Relaxed point defects in Y2PdZn16 (R3m)

Each is one defect in a periodic cell, named by the atoms that it adds and removes. Nearby atoms may have rearranged, and its site needn't be the most stable one. Unless it was free, the lattice is the bulk crystal's, which may come from another functional.

One interstitial H atom (HPdY2Zn16), relaxed in r2SCAN with the lattice free:
20
Lattice="4.4386 7.6927 0.0016 13.3391 7.6793 -0.0116 -17.7789 -10.2437 -4.2964" pbc="T T T"
Y -4.469 -2.577 -4.265
Zn -0.014 -0.004 -3.056
Zn -4.487 0.02 -2.423
Zn -2.217 3.836 -2.38
Zn 2.222 3.786 -2.409
H -4.042 -1.779 -2.198
Zn -2.245 1.258 -2.219
Zn 4.429 5.033 -2.235
Zn 6.641 8.944 -2.219
Zn -0.021 2.616 -2.047
Zn 2.219 6.366 -2.013
Zn 6.624 6.366 -2.023
Pd 8.887 10.212 -1.345
Zn 1.86 2.545 -0.086
Zn 3.127 4.785 -0.078
Zn 5.728 4.778 -0.08
Zn 7.565 7.974 -0.074
Zn 10.158 8.009 -0.065
Zn 11.47 10.229 -0.081
Y 13.328 12.787 -0.136
